Relaxed surfaces of MnFeB (Fmmm)

Miller indices refer to the conventional cell with roughly a = 4.1 Å, b = 7.0 Å, c = 7.2 Å. A slab's termination, or an adsorbate's site, needn't be the most stable one. Unless it was free, the lattice is the bulk crystal's, which may come from another functional.

A (113) slab (12 B, 12 Fe and 12 Mn atoms, net moment 59.5 μB), relaxed in r2SCAN:
36
Lattice="4.2023 0 0 0.9836 6.5874 0 0 0 25.3868" pbc="T T F"
Mn 4.189 4.247 7.124
B 2.078 0.981 7.354
Fe 4.206 1.386 7.569
Fe 2.02 5.762 7.74
Mn 2.085 2.999 7.93
B 4.068 6.272 8.065
B 1.103 4.467 9.23
Mn 2.093 1.03 9.435
Fe 4.171 2.661 9.614
Fe 3.186 4.909 9.639
Mn 0.992 6.531 9.953
B 2.061 3.091 10.128
B 3.234 1.41 11.22
Mn 1.049 4.548 11.367
Fe 1.105 1.838 11.683
Fe 3.097 6.175 11.696
Mn 3.167 3.484 11.993
B 4.201 0.016 12.129
B 2.147 4.927 13.258
Mn 3.181 1.459 13.394
Fe 1.041 3.105 13.703
Fe 4.235 5.356 13.691
Mn 1.097 0.395 14.02
B 3.114 3.533 14.167
B 4.287 1.852 15.258
Mn 2.138 5 15.434
Fe 3.162 0.034 15.748
Fe 2.177 2.282 15.773
Mn 4.255 3.913 15.952
B 1.043 0.476 16.157
B 3.263 5.258 17.322
Mn 4.263 1.944 17.456
Fe 1.11 5.768 17.647
Fe 2.142 3.557 17.818
B 4.27 3.962 18.033
Mn 2.159 0.696 18.262

A (111) slab (8 B, 8 Fe and 8 Mn atoms, net moment 39.9 μB), relaxed in r2SCAN:
24
Lattice="4.2023 0 0 -1.0729 4.0662 0 0 0 26.282" pbc="T T F"
Fe 1.117 0.314 7.215
Mn 2.163 2.717 7.485
B 3.228 0.795 7.573
Mn 0.045 2.184 8.771
B 4.167 0.005 9.018
Fe 2.087 0.522 9.346
Fe 2.159 2.671 10.397
B 0.071 3.183 10.744
Mn 0.058 1.026 10.952
Mn 2.169 0.499 12.06
B 1.098 2.4 12.289
Fe 3.206 2.931 12.606
Fe 0.102 1.011 13.676
B 2.21 1.541 13.993
Mn 1.139 3.442 14.222
Mn 3.25 2.915 15.33
B 3.237 0.759 15.538
Fe 1.149 1.271 15.885
Fe 1.221 3.42 16.936
B -0.859 3.937 17.264
Mn 3.263 1.758 17.511
B 0.08 3.146 18.709
Mn 1.145 1.225 18.797
Fe 2.191 3.628 19.067

A (101) slab (12 B, 12 Fe and 12 Mn atoms, net moment 61.2 μB), relaxed in r2SCAN:
36
Lattice="4.2054 0 0 0 7.2528 0 0 0 24.6588" pbc="T T F"
Fe 1.939 0 7.229
Mn 3.107 2.326 7.599
Mn 3.107 4.927 7.599
B 0.968 1.735 7.932
B 0.968 5.518 7.932
Fe 4.045 0 8.376
Fe 1.012 3.626 8.786
B 4.185 1.814 9.547
B 4.185 5.438 9.547
Mn 2.068 1.212 9.644
Mn 2.068 6.041 9.644
Fe 3.074 3.626 10.098
Fe 4.152 0 10.816
Mn 0.97 2.428 11.413
Mn 0.97 4.825 11.413
B 3.073 1.826 11.466
B 3.073 5.427 11.466
Fe 2.036 0 12.039
Fe 3.076 3.626 12.62
Mn 4.142 1.199 13.246
B 2.039 1.801 13.192
B 2.039 5.452 13.192
Mn 4.142 6.054 13.246
Fe 0.959 3.626 13.843
Fe 2.038 0 14.561
Mn 3.043 2.415 15.015
Mn 3.043 4.838 15.015
B 0.927 1.812 15.112
B 0.927 5.441 15.112
Fe 4.099 0 15.872
Fe 1.066 3.626 16.283
B 4.143 1.892 16.727
B 4.143 5.361 16.727
Mn 2.004 1.3 17.06
Mn 2.004 5.952 17.06
Fe 3.173 3.626 17.43

A (001) slab (6 B, 6 Fe and 6 Mn atoms, net moment 30.6 μB), relaxed in r2SCAN with the first 6 atoms held:
18
Lattice="4.2023 0 0 -2.0565 3.6647 0 0 0 23.9671" pbc="T T F"
Fe 1.073 1.832 10.77
B 2.101 0 11.382
B -1.028 1.832 11.382
Fe 0 0 11.994
Mn 2.118 1.22 13.197
Mn 0.027 2.445 13.197
Fe 0 0 7.22
B 2.101 0 7.824
B -1.028 1.832 7.824
Fe 1.073 1.832 8.312
Mn 3.162 0.609 9.586
Mn -1.016 3.056 9.586
Fe 0 0 14.386
B 2.101 0 14.991
B -1.028 1.832 14.991
Fe 1.073 1.832 15.741
Mn 3.152 0.615 16.824
Mn -1.007 3.05 16.824

A (131) slab (12 B, 12 Fe and 12 Mn atoms, net moment 63.7 μB), relaxed in r2SCAN:
36
Lattice="4.2054 0 0 -0.9891 6.5866 0 0 0 25.38" pbc="T T F"
B 2.183 2.992 7.309
Mn 0.068 3.437 7.318
Fe 0.067 6.116 7.353
Mn 3.221 1.099 7.495
B 1.147 1.662 7.966
Fe 2.132 4.988 7.972
B 3.108 6.435 9.208
Fe 2.126 2.996 9.388
Mn 2.031 0.316 9.583
Mn 0.038 4.626 9.608
Fe -0.018 1.939 9.927
B 2.153 5.066 10.136
B 0.989 3.407 11.212
Fe 3.181 6.516 11.368
Mn 2.089 1.583 11.681
Mn 3.118 3.81 11.669
Fe 1.029 5.477 11.984
B 0.002 1.991 12.135
B 3.048 0.342 13.244
Fe 1.032 3.442 13.396
Mn 0.961 0.75 13.699
Mn 3.149 5.11 13.711
Fe 3.085 2.403 14.012
B 1.072 5.512 14.168
B -0.092 3.853 15.244
Fe 3.069 0.394 15.453
Mn 1.019 2.017 15.797
Mn 2.023 4.293 15.772
Fe -0.065 5.923 15.992
B 3.159 2.484 16.172
B 1.903 0.671 17.414
Fe -0.071 3.932 17.408
Mn -0.171 1.233 17.885
Fe 1.994 2.803 18.027
Mn 1.994 5.482 18.062
B -0.122 5.928 18.071

A (100) slab (10 B, 10 Fe and 10 Mn atoms, net moment 49.6 μB), relaxed in r2SCAN with the first 12 atoms held:
30
Lattice="5.131 0 0 -0.0051 5.131 0 0 0 23.8351" pbc="T T F"
Fe 4.28 0.85 10.325
Mn 1.707 1.708 10.325
Mn 3.419 3.423 10.325
Fe 0.846 4.281 10.325
B 2.566 0 11.387
B -0.003 2.566 11.387
Mn 0.856 0.857 12.448
Fe 3.414 1.715 12.448
Fe 1.712 3.416 12.448
Mn 4.27 4.274 12.448
B 2.566 0 13.51
B -0.003 2.566 13.51
B 2.566 0 7.503
B -0.003 2.566 7.503
Mn 0.883 0.884 8.127
Mn 4.243 4.247 8.127
Fe 3.426 1.703 8.195
Fe 1.7 3.428 8.195
B 2.566 0 9.342
B -0.003 2.566 9.342
Fe 4.293 0.837 14.576
Mn 1.697 1.699 14.584
Mn 3.428 3.432 14.584
Fe 0.833 4.294 14.576
B 2.566 0 15.626
B -0.003 2.566 15.626
Fe 3.426 1.703 16.613
Fe 1.7 3.428 16.613
Mn 0.918 0.919 16.922
Mn 4.208 4.212 16.922

A (110) slab (12 B, 12 Fe and 12 Mn atoms, net moment 61.8 μB), relaxed in r2SCAN:
36
Lattice="4.2023 0 0 0 7.26 0 0 0 24.6661" pbc="T T F"
Mn 3.312 0 6.978
Fe 2.197 2.355 7.753
Fe 2.197 4.905 7.753
B 0.132 1.733 7.874
B 0.132 5.527 7.874
Mn 1.204 0 8.37
Mn 0.09 3.63 8.691
B 1.055 1.808 9.541
B 1.055 5.452 9.541
Fe 3.18 1.203 9.613
Fe 3.18 6.057 9.613
Mn 2.176 3.63 10.141
Mn 1.14 0 10.806
Fe 0.088 2.44 11.405
Fe 0.088 4.82 11.405
B 2.193 1.823 11.453
B 2.193 5.437 11.453
Mn 3.249 0 12.022
Mn 2.204 3.63 12.644
B 3.26 1.807 13.213
B 3.26 5.453 13.213
Fe 1.163 1.19 13.261
Fe 1.163 6.07 13.261
Mn 0.112 3.63 13.86
Mn 3.277 0 14.525
B 0.197 1.822 15.125
Fe 2.274 2.427 15.053
Fe 2.274 4.833 15.053
B 0.197 5.438 15.125
Mn 1.162 0 15.976
Mn 0.048 3.63 16.296
B 1.119 1.897 16.792
B 1.119 5.363 16.792
Fe 3.256 1.275 16.913
Fe 3.256 5.985 16.913
Mn 2.141 3.63 17.688

A (103) slab (20 B, 20 Fe and 20 Mn atoms, net moment 98.4 μB), relaxed in r2SCAN:
60
Lattice="7.2528 0 0 0 7.3317 0 0 0 23.7539" pbc="T T F"
Mn 1.306 0.087 7.049
Mn 5.946 0.087 7.049
Fe 0 2.383 7.188
Fe 0 4.83 7.159
B 1.693 3.588 7.354
B 5.559 3.588 7.354
B 1.821 1.978 8.115
B 5.432 1.978 8.115
Fe 3.626 3.071 8.092
Mn 2.385 5.4 8.17
Mn 4.868 5.4 8.17
Fe 3.626 0.584 8.266
Fe 0 1.159 9.244
Fe 0 6.053 9.181
Mn 1.135 3.616 9.335
Mn 6.117 3.616 9.335
B 1.813 7.182 9.303
B 5.44 7.182 9.303
Mn 2.386 1.758 10.249
Mn 4.867 1.758 10.249
Fe 3.626 4.181 10.254
B 1.801 5.416 10.303
B 5.452 5.416 10.303
Fe 3.626 6.639 10.299
Fe 0 2.325 11.386
B 1.809 3.579 11.36
B 5.444 3.579 11.36
Fe 0 4.799 11.385
Mn 1.199 7.224 11.356
Mn 6.053 7.224 11.356
Fe 3.626 0.498 12.369
B 1.818 1.718 12.394
B 5.435 1.718 12.394
Fe 3.626 2.971 12.368
Mn 2.427 5.404 12.398
Mn 4.826 5.404 12.398
Fe 0 1.115 13.5
Mn 1.241 3.539 13.505
Mn 6.012 3.539 13.505
Fe 0 5.989 13.455
B 1.826 7.212 13.451
B 5.427 7.212 13.451
Mn 2.491 1.68 14.418
Mn 4.762 1.68 14.418
Fe 3.626 4.138 14.51
B 1.814 5.446 14.451
B 5.439 5.446 14.451
Fe 3.626 6.576 14.573
Fe 0 4.712 15.488
B 1.805 3.319 15.639
B 5.448 3.319 15.639
Mn 1.242 7.228 15.584
Mn 6.011 7.228 15.584
Fe 0 2.226 15.662
B 1.933 1.708 16.4
B 5.32 1.708 16.4
Fe 3.626 0.466 16.595
Fe 3.626 2.914 16.566
Mn 2.32 5.209 16.705
Mn 4.933 5.209 16.705

A (130) slab (20 B, 20 Fe and 20 Mn atoms, net moment 107.7 μB), relaxed in r2SCAN:
60
Lattice="7.3299 0 0 0 7.26 0 0 0 23.7392" pbc="T T F"
Mn 4.19 0 6.858
Mn 6.759 0 6.863
Fe 1.78 1.223 7.2
Fe 1.78 6.037 7.2
B 5.474 1.661 7.295
B 5.474 5.599 7.295
Mn 5.991 3.63 7.864
B 7.155 1.837 8.02
B 7.155 5.423 8.02
Mn 1.237 3.63 8.109
Fe 3.705 2.399 8.181
Fe 3.705 4.861 8.181
Mn 0.609 0 9.154
Mn 3.114 0 9.188
Fe 5.516 1.178 9.309
B 1.966 1.829 9.296
B 1.966 5.431 9.296
Fe 5.516 6.082 9.309
Fe 0.058 2.428 10.239
Mn 4.96 3.63 10.226
Fe 0.058 4.832 10.239
B 3.669 1.81 10.286
Mn 2.492 3.63 10.282
B 3.669 5.45 10.286
Mn 6.796 0 11.343
Mn 4.34 0 11.358
Fe 1.879 1.185 11.354
B 5.6 1.821 11.381
B 5.6 5.439 11.381
Fe 1.879 6.074 11.354
B 0.038 1.809 12.359
Fe 3.759 2.445 12.385
Mn 1.299 3.63 12.381
Mn 6.173 3.63 12.396
Fe 3.759 4.815 12.385
B 0.038 5.451 12.359
Mn 0.678 0 13.513
Mn 3.146 0 13.457
Fe 5.58 1.202 13.5
B 1.969 1.82 13.453
B 1.969 5.44 13.453
Fe 5.58 6.058 13.5
B 3.672 1.801 14.443
Fe 0.122 2.452 14.43
Fe 0.122 4.808 14.43
B 3.672 5.459 14.443
Mn 2.525 3.63 14.551
Mn 5.029 3.63 14.585
Mn 4.402 0 15.63
Fe 1.933 1.231 15.558
Fe 1.933 6.029 15.558
B 5.813 1.793 15.719
B 5.813 5.467 15.719
Mn 6.977 0 15.875
B 0.165 1.969 16.444
B 0.165 5.291 16.444
Fe 3.858 2.407 16.539
Fe 3.858 4.853 16.539
Mn 1.448 3.63 16.882
Mn 6.21 3.63 16.876
